Relaxed structures: R-3m YOF(0001) on P41212 SiO2(101)

7 cells of YOF(0001) on 2 of SiO2(101), with [5-4-10] along [1-1-1]; the film is strained by −1.1% and −2.5% in the plane and +1.9% along its normal. The learned potential PET-MAD placed the film on the substrate, for up to three pairs of terminations. DFT then relaxed up to 6 Å on each side of the interface, with the rest of the substrate held and the rest of the film rigid, and the same atoms of each slab alone.

The strained slab of R-3m YOF(0001) alone (42 F, 42 O and 42 Y atoms), relaxed in r2SCAN+rVV10:
126
Lattice="4.9536 8.4577 0 -4.9536 8.4577 0 0 0 32" pbc="T T F"
F -0.389 0.77 7.074
F 0.319 4.394 7.073
F -2.513 6.811 7.073
F 1.026 8.019 7.074
F -1.805 10.436 7.073
F 1.734 11.644 7.073
F -1.097 14.06 7.073
Y -1.088 2.778 8.173
Y -0.38 6.403 8.173
Y 3.158 7.611 8.173
Y -3.211 8.819 8.173
Y 0.327 10.028 8.173
Y -2.503 12.444 8.173
Y 1.035 13.652 8.173
O 1.026 2.381 8.764
O -1.804 4.797 8.764
O 1.734 6.005 8.764
O -1.097 8.422 8.764
O 2.442 9.63 8.764
O -0.389 12.047 8.764
O 0.319 15.672 8.764
O -1.081 2.773 10.452
O -0.373 6.398 10.452
O 3.165 7.606 10.452
O -3.204 8.814 10.452
O 0.334 10.023 10.452
O -2.496 12.439 10.452
O 1.042 13.647 10.452
Y 1.035 2.375 11.041
Y -1.796 4.792 11.041
Y 1.742 6 11.041
Y -1.089 8.416 11.041
Y 2.45 9.625 11.041
Y -0.381 12.041 11.041
Y 0.327 15.666 11.041
F -0.378 0.763 12.118
F 0.33 4.387 12.118
F -2.501 6.804 12.118
F 1.037 8.012 12.118
F -1.793 10.429 12.118
F 1.745 11.637 12.118
F -1.086 14.053 12.118
F 1.053 2.363 13.49
F -1.778 4.779 13.49
F 1.761 5.988 13.49
F -1.07 8.404 13.49
F 2.469 9.613 13.49
F -0.362 12.029 13.49
F 0.345 15.654 13.49
Y -0.365 0.754 14.567
Y 0.342 4.378 14.567
Y -2.488 6.795 14.567
Y 1.05 8.003 14.567
Y -1.781 10.42 14.567
Y 1.758 11.628 14.567
Y -1.073 14.044 14.567
O -1.079 2.772 15.149
O -0.371 6.397 15.149
O 3.167 7.605 15.149
O -3.202 8.813 15.149
O 0.336 10.022 15.149
O -2.494 12.438 15.149
O 1.044 13.646 15.149
O -0.363 0.752 16.869
O 0.344 4.377 16.869
O -2.486 6.793 16.869
O 1.052 8.002 16.869
O -1.779 10.418 16.869
O 1.76 11.626 16.869
O -1.071 14.043 16.869
Y -1.077 2.77 17.453
Y -0.37 6.395 17.453
Y 3.169 7.603 17.453
Y -3.2 8.811 17.453
Y 0.338 10.019 17.453
Y -2.493 12.436 17.453
Y 1.046 13.644 17.453
F 1.043 2.37 18.529
F -1.788 4.786 18.529
F 1.751 5.994 18.529
F -1.08 8.411 18.529
F 2.459 9.619 18.529
F -0.372 12.036 18.529
F 0.336 15.66 18.529
F -1.07 2.766 19.887
F -0.362 6.391 19.887
F 3.176 7.599 19.887
F -3.193 8.807 19.887
F 0.346 10.015 19.887
F -2.485 12.432 19.887
F 1.053 13.64 19.887
Y 1.061 2.361 20.976
Y -1.77 4.778 20.976
Y 1.768 5.986 20.976
Y -1.062 8.402 20.976
Y 2.476 9.611 20.976
Y -0.355 12.027 20.976
Y 0.353 15.652 20.976
O -0.365 0.756 21.561
O 0.342 4.381 21.561
O -2.488 6.797 21.561
O 1.05 8.006 21.561
O -1.781 10.422 21.561
O 1.758 11.63 21.561
O -1.073 14.047 21.561
O 1.062 2.356 23.254
O -1.768 4.773 23.254
O 1.77 5.981 23.254
O -1.061 8.397 23.254
O 2.478 9.606 23.254
O -0.353 12.022 23.254
O 0.355 15.647 23.254
Y -0.359 0.752 23.85
Y 0.348 4.377 23.85
Y -2.482 6.793 23.85
Y 1.056 8.001 23.85
Y -1.775 10.418 23.85
Y 1.764 11.626 23.85
Y -1.067 14.043 23.85
F -1.062 2.756 24.953
F -0.355 6.381 24.953
F 3.184 7.589 24.953
F -3.185 8.797 24.953
F 0.353 10.006 24.953
F -2.478 12.422 24.953
F 1.061 13.63 24.953
